Relaxed structures from a DFT study of Cl on O's site in amorphous Ga-Zn oxide (Ga:Zn = 5:1)

They can include metastable forms and reference structures, such as a clean host or a free molecule. Learned potentials proposed many of the starting structures, and made any amorphous part.

A periodic cell (ClGa60O101Zn12, charge -1), relaxed in HSE06:
174
Lattice="12.78 0 0 0 12.78 0 0 0 12.78" pbc="T T T"
O 12.082 0.102 0.015
Zn 9.412 3.919 0.265
Ga 9.908 8.76 0.277
O 6.744 5.212 0.361
O 11.932 5.647 0.366
Ga 0.876 6.138 0.415
O 1.654 4.474 0.519
Ga 7.134 9.273 0.593
O 10.757 10.425 0.615
O 4.943 2.095 0.716
O 8.194 2.364 0.716
O 8.29 7.825 0.726
O 10.94 2.699 0.851
O 0.629 9.469 0.919
O 2.253 12.476 0.922
Ga 0.074 3.259 1.04
Zn 4.928 4.253 1.193
Ga 8.043 12.346 1.31
Ga 0.549 0.09 1.44
Ga 7.89 6.188 1.396
Ga 4.515 7.498 1.48
Zn 3.863 0.652 1.595
Ga 6.583 2.119 1.572
O 9.433 5.3 1.622
O 7.774 10.587 1.786
O 10.869 8.254 1.853
O 6.018 8.421 2.003
O 0.877 1.843 2.063
O 4.22 5.848 2.07
O 1.257 6.766 2.09
O 3.314 8.842 2.07
O 9.522 0.211 2.173
Ga 9.717 2.073 2.234
Ga 1.494 8.597 2.242
O 6.715 0.44 2.269
Zn 10.855 6.372 2.266
Ga 11.68 9.947 2.252
O 12.4 11.799 2.62
O 5.944 3.42 2.689
O 12.554 4.298 2.654
O 7.056 6.183 3.046
O 4.423 12.011 2.959
Ga 1.202 5.33 3.249
O 3.57 1.851 3.299
O 8.653 3.193 3.314
Ga 8.536 10.416 3.442
O 11.149 1.645 3.475
O 0.296 9.132 3.501
O 10.33 10.636 3.498
Ga 10.882 12.507 3.535
Ga 1.793 2.018 3.694
Ga 7.075 4.437 3.736
Ga 6.672 7.911 3.745
Ga 3.912 9.194 3.813
O 2.621 4.4 3.925
Ga 5.929 12.656 3.928
Zn 4.17 5.666 3.999
O 8.376 8.669 3.986
Ga 11.835 3.278 4.179
O 10.685 6.518 4.298
Ga 3.182 12.089 4.318
Ga 4.756 2.71 4.441
O 3.403 7.48 4.382
O 7.485 11.631 4.418
O 5.56 9.4 4.49
O 2.642 10.313 4.544
O 1.648 0.323 4.577
O 6.247 1.57 4.769
O 0.755 2.952 4.906
Ga 9.561 3.675 4.921
O 5.399 4.427 4.892
O 0.721 5.826 4.966
Ga 9.758 7.987 5.002
Ga 0.935 9.734 5.097
O 8.08 4.842 5.211
O 10.578 12.422 5.433
Ga 12.069 6.837 5.479
O 6.304 7.273 5.482
O 4.515 12.528 5.493
Ga 1.902 4.347 5.742
O 11.352 8.633 5.726
O 9.052 2.064 5.859
O 0.167 11.09 5.963
O 3.685 2.6 6.062
Ga 2.908 7.273 6.126
Ga 0.753 0.028 6.238
O 1.264 8.239 6.222
Ga 7.697 11.404 6.22
Ga 7.293 1.675 6.334
Ga 7.481 6.136 6.386
Ga 5.68 8.869 6.369
Zn 11.034 10.68 6.396
O 3.235 5.528 6.461
O 9.049 10.209 6.533
Ga 10.441 1.058 6.55
O 8.886 7.394 6.568
Ga 3.876 0.918 6.779
O 12.335 1.372 6.863
Zn 4.973 4.346 6.91
O 6.189 10.586 6.914
O 3.982 8.47 7.061
O 7.313 0.066 7.242
O 2.252 0.07 7.306
Cl 9.581 4.518 7.312
O 12.169 6.383 7.316
O 6.397 2.84 7.356
O 1.349 4.011 7.478
O 6.29 5.714 7.747
Ga 8.494 8.841 7.669
Ga 0.391 7.853 7.817
O 6.738 8.399 7.99
Ga 0.127 2.689 8.088
O 9.921 1.053 8.315
O 11.786 11.562 8.28
O 4.571 0.315 8.392
Ga 5.829 11.696 8.383
Ga 11.243 5.422 8.627
O 1.857 10.309 8.619
Ga 3.314 9.09 8.7
Ga 2.658 3.709 8.841
O 4.465 3.788 8.84
O 12.083 8.867 8.794
O 11.574 3.599 8.942
Ga 5.933 7.076 8.94
O 1.891 7.534 8.864
Ga 2.923 11.995 8.895
O 1.58 2.22 9.126
O 4.31 10.673 9.114
Ga 6.242 3.036 9.158
O 9.157 9.422 9.238
Ga 0.126 10.467 9.2
Zn 9.718 2.782 9.314
O 9.761 6.454 9.313
Ga 10.965 0.001 9.362
O 7.941 3.776 9.627
O 4.5 7.991 9.772
Zn 10.544 8.232 9.798
O 6.988 11.424 9.899
Ga 8.43 5.444 10.147
O 12.274 6.059 10.13
Ga 1.304 6.423 10.19
O 12.217 0.949 10.274
O 2.185 4.846 10.283
O 6.772 6.351 10.45
O 2.028 12.503 10.426
Ga 8.625 10.66 10.484
O 6.295 1.897 10.579
O 10.186 11.704 10.695
Ga 1.272 1.417 10.769
O 9.778 1.958 11.101
O 0.003 10.356 11.078
Ga 4.477 8.9 11.41
O 2.853 2.229 11.463
O 9.595 5.068 11.527
Zn 4.683 1.638 11.58
Zn 7.946 1.612 11.575
Ga 11.078 6.131 11.618
O 2.862 9.746 11.608
Ga 6.156 11.675 11.566
O 10.811 7.937 11.673
O 1.365 7.314 11.84
Ga 11.4 1.682 11.911
Ga 2.703 3.973 11.865
Ga 5.658 5.869 11.857
O 4.623 12.486 11.898
Ga 1.147 9.207 12.001
O 8.498 9.759 12.041
Ga 11.458 11.338 12.031
Zn 2.863 11.729 12.027
O 0.248 2.572 12.056
O 4.417 4.557 12.06
O 5.81 9.915 12.18
O 7.608 12.54 12.333
O 4.713 7.384 12.431
